Relaxed point defects in In2SbP (I-42d)

Each is one defect in a periodic cell, named by the atoms that it adds and removes. Nearby atoms may have rearranged, and its site needn't be the most stable one. Unless it was free, the lattice is the bulk crystal's, which may come from another functional.

One interstitial In atom (In65P32Sb32, charge +2, atomic moments summing to 0.6 μB), relaxed in r2SCAN+rVV10:
129
Lattice="0 -12.4157 -12.3229 -12.4157 0 -12.3229 12.4157 0 -12.3229" pbc="T T T"
In -1.517 -11.051 -32.335
P 0.014 -12.407 -30.789
Sb -3.094 -9.314 -30.806
In -4.856 -10.863 -29.27
In 1.385 -10.867 -29.269
In -1.309 -7.776 -29.29
P -6.205 -9.321 -27.731
P 0.014 -9.336 -27.742
In 1.725 -8.117 -26.316
In -1.564 -4.446 -26.35
In -7.761 -10.658 -26.19
In -1.532 -10.692 -26.205
In 4.706 -10.688 -26.195
In -4.643 -7.998 -26.201
Sb 0.106 -6.285 -24.793
Sb -12.367 -12.407 -24.673
P -3.109 -9.364 -24.68
P 3.164 -9.35 -24.628
P -9.305 -9.325 -24.643
In -10.635 -10.865 -23.092
In -4.444 -10.903 -23.113
In 1.775 -10.891 -23.121
In 7.978 -10.846 -23.103
In -1.737 -7.902 -23.132
In -7.988 -7.773 -23.098
In 4.486 -7.759 -23.108
In -4.673 -4.665 -23.108
In -1.534 -4.668 -23.102
In 1.852 -4.666 -23.111
In -1.729 -1.419 -23.083
P -9.252 -12.392 -21.568
Sb -12.4 -9.311 -21.575
Sb -6.187 -9.313 -21.593
Sb 6.219 -9.316 -21.551
P -9.305 -6.211 -21.566
P -3.112 -6.236 -21.578
P 3.132 -6.228 -21.558
P 9.31 -12.378 -21.53
Sb 0.046 -9.333 -21.549
Sb 0.106 -3.04 -21.441
In -7.702 -11.056 -20.018
In -1.545 -11.088 -20.031
In 4.665 -11.08 -20.025
In -10.848 -7.559 -20.028
In -4.691 -7.606 -19.977
In 1.575 -7.552 -20.016
In 7.777 -7.549 -20.026
In -7.774 -4.89 -20.002
In 4.692 -4.871 -20.037
In -4.652 -1.322 -20.015
In -1.562 -4.878 -19.872
In 1.719 -1.213 -19.895
P 0.016 -12.412 -18.497
Sb -9.286 -9.314 -18.494
Sb -3.074 -9.322 -18.479
Sb 3.113 -9.322 -18.483
P -12.399 -6.216 -18.495
P -6.201 -6.206 -18.471
P 6.219 -6.219 -18.487
Sb 3.138 -3.138 -18.463
P -6.205 0 -18.476
P 0.032 -6.241 -18.448
Sb -3.126 -3.074 -18.449
In 4.877 -7.768 -16.95
In -11.062 -4.66 -16.974
In 7.552 -4.648 -16.972
In -4.844 -10.865 -16.945
In 1.344 -10.864 -16.947
In -7.523 -7.784 -16.945
In -1.333 -7.781 -16.913
In -4.867 -4.665 -16.919
In 1.352 -4.658 -16.92
In -7.538 -1.563 -16.942
In -1.312 -1.559 -16.927
In 4.894 -1.551 -16.945
Sb 9.294 -6.249 -15.453
Sb -3.068 -12.414 -15.418
P -6.18 -9.321 -15.401
P 0.015 -9.326 -15.389
Sb -9.279 -6.188 -15.43
Sb -3.089 -6.208 -15.401
Sb 3.111 -6.227 -15.41
P -6.2 -3.104 -15.396
P 0.015 -3.109 -15.393
P 6.214 -3.12 -15.412
Sb -3.098 -0.012 -15.421
Sb 3.132 -0.013 -15.404
In -1.549 -10.648 -13.856
In -4.632 -7.974 -13.865
In 1.565 -7.979 -13.856
In -7.734 -4.45 -13.851
In -1.545 -4.448 -13.858
In 4.629 -4.437 -13.89
In -10.83 -1.768 -13.882
In -4.633 -1.771 -13.864
In 1.575 -1.767 -13.866
In 7.744 -1.725 -13.925
Sb 6.153 -6.259 -12.39
P -3.09 -9.311 -12.316
Sb -6.182 -6.213 -12.328
Sb 0.013 -6.212 -12.332
P -9.287 -3.091 -12.328
P -3.091 -3.107 -12.32
P 3.11 -3.112 -12.321
P 9.311 -3.092 -12.319
Sb -6.201 -0.007 -12.345
Sb 0.013 -0.015 -12.33
Sb 6.237 -0.019 -12.3
In -1.747 -7.753 -10.786
In -4.423 -4.665 -10.783
In 1.767 -4.667 -10.786
In -7.934 -1.551 -10.781
In -1.75 -1.559 -10.783
In 4.427 -1.543 -10.793
P -3.088 -6.214 -9.241
Sb -6.184 -3.109 -9.249
Sb 0.012 -3.112 -9.25
Sb 6.155 -3.065 -9.184
P -3.091 -0.009 -9.246
P 3.109 -0.001 -9.239
In -1.535 -4.873 -7.709
In -4.643 -1.346 -7.704
In 1.554 -1.349 -7.711
Sb -3.09 -3.112 -6.174
Sb 3.114 -3.099 -6.165
P -6.18 -0.004 -6.157
In -1.331 -1.55 -4.657
P 0.035 -3.083 -3.121
Sb 3.114 0.001 -3.095
